Relaxed structures: Pm-3m LaPd3(111) on Im-3m W(111)

4 cells of LaPd3(111) on 7 of W(111), with [01-1] along [2-31]; the film is strained by −0.1% and −0.1% in the plane and +0.3% along its normal. The learned potential PET-MAD placed the film on the substrate, for up to three pairs of terminations. DFT then relaxed up to 6 Å on each side of the interface, with the rest of the substrate held and the rest of the film rigid, and the same atoms of each slab alone.

The interface (20 La, 60 Pd and 91 W atoms), relaxed in r2SCAN+rVV10:
171
Lattice="-2.2336 11.6064 0 -8.9346 -7.7376 0 0 0 35.84" pbc="T T F"
W -6.696 -3.872 6.614
W -8.93 -0.004 6.614
W -4.463 -0.004 6.614
W -11.163 3.865 6.614
W -6.696 3.865 6.614
W -2.229 3.865 6.614
W -4.463 7.734 6.614
W -8.928 -2.583 7.345
W -4.461 -2.583 7.345
W -6.694 1.285 7.345
W -2.227 1.286 7.345
W -8.928 5.154 7.345
W -4.461 5.154 7.345
W -2.227 9.023 7.345
W -8.93 -5.164 8.132
W -6.697 -1.295 8.132
W -2.229 -1.295 8.132
W -8.93 2.573 8.132
W -4.463 2.573 8.132
W -6.697 6.442 8.132
W -2.229 6.442 8.132
W -6.697 -3.871 9.102
W -8.931 -0.002 9.102
W -4.463 -0.002 9.102
W -11.164 3.867 9.102
W -6.697 3.867 9.102
W -2.23 3.867 9.102
W -4.463 7.735 9.102
W -8.932 -2.581 10.018
W -4.464 -2.581 10.018
W -6.698 1.288 10.018
W -2.231 1.288 10.018
W -8.932 5.157 10.018
W -4.464 5.156 10.018
W -2.231 9.025 10.018
W -8.933 -5.159 10.928
W -6.699 -1.29 10.928
W -2.232 -1.29 10.928
W -8.933 2.578 10.928
W -4.465 2.578 10.928
W -6.699 6.447 10.928
W -2.232 6.447 10.928
W -6.701 -3.869 11.851
W -8.935 0 11.851
W -4.467 0 11.851
W 0 0 11.851
W -6.701 3.869 11.851
W -2.234 3.869 11.851
W -4.467 7.738 11.851
W -8.932 -2.573 12.758
W -4.469 -2.584 12.763
W -6.705 1.296 12.781
W -2.237 1.288 12.761
W -8.927 5.158 12.782
W -4.461 5.16 12.782
W -2.232 9.028 12.783
W -8.921 -5.164 13.664
W -6.712 -1.279 13.675
W -2.233 -1.292 13.679
W -8.923 2.591 13.681
W -4.474 2.579 13.668
W -6.693 6.437 13.681
W -2.231 6.449 13.667
W -8.93 -7.733 14.571
W -6.709 -3.869 14.584
W -8.943 0.017 14.608
W -4.491 -0.003 14.582
W -6.684 3.881 14.607
W -2.226 3.868 14.575
W -4.455 7.728 14.6
W -8.933 -2.589 15.44
W -4.495 -2.567 15.45
W -2.222 1.28 15.457
W -6.711 1.297 15.565
W -4.442 5.133 15.555
W -8.908 5.167 15.569
W -2.244 9.054 15.553
W -8.901 -5.192 16.415
W -6.755 -1.259 16.432
W -2.253 -1.3 16.373
W -8.884 2.639 16.404
W -4.45 2.588 16.382
W -6.706 6.446 16.405
W -2.219 6.41 16.416
W -6.752 -3.76 17.187
W -4.522 -0.044 17.196
W -9.117 0.085 17.204
W -11.162 3.849 17.169
W -2.099 3.762 17.161
W -4.386 7.657 17.168
W -6.609 3.852 17.296
Pd -4.344 -2.724 18.09
Pd -8.991 -2.375 18.136
Pd -2.395 1.178 18.163
Pd -4.92 2.1 18.929
Pd -9.937 2.178 18.878
Pd -5.966 6.278 18.978
La -8.899 5.682 19.182
Pd -2.074 7.365 19.189
La -7.354 0.703 19.359
Pd -0.762 3.107 19.394
La -3.547 4.79 19.372
Pd -6.662 -2.486 19.498
La -4.095 9.813 19.569
Pd -4.74 -0.606 19.723
Pd -0.212 0.561 19.713
Pd -6.692 3.814 19.99
La -8.82 -2.606 21.587
Pd -9.371 0.231 21.694
Pd -8.266 -5.552 21.845
La -4.144 1.272 21.794
La -9.793 3.083 21.843
Pd -2.074 3.249 21.85
Pd -2.696 6.084 21.842
La -5.564 7.039 21.794
Pd -6.077 -3.675 21.872
Pd -6.536 -0.745 21.889
Pd -3.691 -1.716 21.971
Pd -1.502 0.104 22.008
Pd -7.072 2.007 21.973
Pd -4.808 4.146 21.956
Pd -7.789 5.191 21.993
Pd -3.164 8.869 21.958
Pd -7.646 -3.972 24.286
La -5.412 -2.038 24.286
Pd -8.204 -1.071 24.286
Pd -3.179 -0.103 24.286
Pd -5.971 0.864 24.286
Pd -8.763 1.831 24.286
La -0.945 1.831 24.286
Pd -3.737 2.798 24.286
La -6.529 3.765 24.286
Pd -9.321 4.733 24.286
Pd -1.503 4.733 24.286
Pd -4.295 5.7 24.286
Pd -7.087 6.667 24.286
La -2.062 7.634 24.286
Pd -4.854 8.601 24.286
Pd -2.62 10.536 24.286
Pd -8.741 -7.222 26.706
La -6.53 -5.26 26.689
Pd -9.312 -4.255 26.707
Pd -4.274 -3.353 26.706
Pd -7.125 -2.366 26.707
Pd -9.858 -1.419 26.706
La -2.063 -1.391 26.689
Pd -4.845 -0.386 26.707
La -7.647 0.543 26.689
Pd -10.429 1.548 26.707
Pd -2.658 1.503 26.707
Pd -5.391 2.45 26.706
Pd -8.242 3.437 26.707
La -3.18 4.412 26.689
Pd -5.961 5.417 26.707
Pd -3.775 7.306 26.707
Pd -8.23 -5.588 29.015
Pd -5.969 -3.628 29.019
Pd -3.762 -1.719 29.015
Pd -6.519 -0.759 29.016
Pd -9.347 0.215 29.015
Pd -1.501 0.241 29.019
Pd -7.085 2.175 29.019
Pd -2.051 3.11 29.016
Pd -4.879 4.084 29.015
Pd -7.635 5.045 29.016
Pd -2.618 6.044 29.019
Pd -3.168 8.913 29.016
La -8.773 -2.679 29.253
La -4.306 1.19 29.253
La -9.89 3.124 29.253
La -5.423 6.993 29.253

The strained slab of Pm-3m LaPd3(111) alone (20 La and 60 Pd atoms), relaxed in r2SCAN+rVV10:
80
Lattice="-2.2336 11.6064 0 -8.9346 -7.7376 0 0 0 23.04" pbc="T T F"
La -6.522 -5.262 6.534
La -2.055 -1.394 6.534
La -7.639 0.541 6.534
La -3.171 4.41 6.534
Pd -8.78 -7.176 6.805
Pd -9.328 -4.338 6.807
Pd -4.313 -3.307 6.805
Pd -7.047 -2.359 6.805
Pd -9.897 -1.373 6.805
Pd -4.86 -0.469 6.807
Pd -10.444 1.465 6.807
Pd -2.58 1.509 6.805
Pd -5.43 2.495 6.805
Pd -8.164 3.444 6.805
Pd -5.977 5.334 6.807
Pd -3.696 7.313 6.805
Pd -8.166 -5.588 9.107
Pd -5.974 -3.683 9.109
La -8.758 -2.693 9.125
Pd -3.699 -1.719 9.108
Pd -6.546 -0.732 9.108
Pd -9.283 0.216 9.108
Pd -1.506 0.186 9.109
La -4.291 1.175 9.125
Pd -7.09 2.121 9.109
La -9.875 3.11 9.125
Pd -2.079 3.137 9.108
Pd -4.816 4.084 9.108
Pd -7.663 5.071 9.108
Pd -2.623 5.989 9.109
La -5.408 6.979 9.125
Pd -3.196 8.94 9.108
Pd -7.64 -3.98 11.523
La -5.406 -2.046 11.523
Pd -8.198 -1.079 11.523
Pd -3.172 -0.112 11.523
Pd -5.965 0.856 11.523
Pd -8.757 1.823 11.523
La -0.939 1.823 11.523
Pd -3.731 2.79 11.523
La -6.523 3.757 11.523
Pd -9.315 4.724 11.523
Pd -1.497 4.724 11.523
Pd -4.289 5.692 11.523
Pd -7.081 6.659 11.523
La -2.056 7.626 11.523
Pd -4.848 8.593 11.523
Pd -2.614 10.527 11.523
Pd -8.735 -7.23 13.944
La -6.524 -5.268 13.927
Pd -9.306 -4.263 13.944
Pd -4.268 -3.361 13.944
Pd -7.119 -2.374 13.945
Pd -9.852 -1.427 13.944
La -2.057 -1.399 13.927
Pd -4.838 -0.395 13.944
La -7.641 0.535 13.927
Pd -10.422 1.54 13.944
Pd -2.652 1.494 13.945
Pd -5.385 2.442 13.944
Pd -8.236 3.429 13.945
La -3.174 4.404 13.927
Pd -5.955 5.409 13.944
Pd -3.769 7.298 13.945
Pd -8.224 -5.596 16.253
Pd -5.963 -3.636 16.257
Pd -3.756 -1.727 16.253
Pd -6.513 -0.767 16.254
Pd -9.34 0.207 16.253
Pd -1.495 0.233 16.257
Pd -7.079 2.167 16.257
Pd -2.045 3.102 16.254
Pd -4.873 4.076 16.253
Pd -7.629 5.036 16.254
Pd -2.612 6.036 16.257
Pd -3.162 8.905 16.254
La -8.767 -2.687 16.491
La -4.3 1.182 16.491
La -9.884 3.116 16.491
La -5.417 6.985 16.491
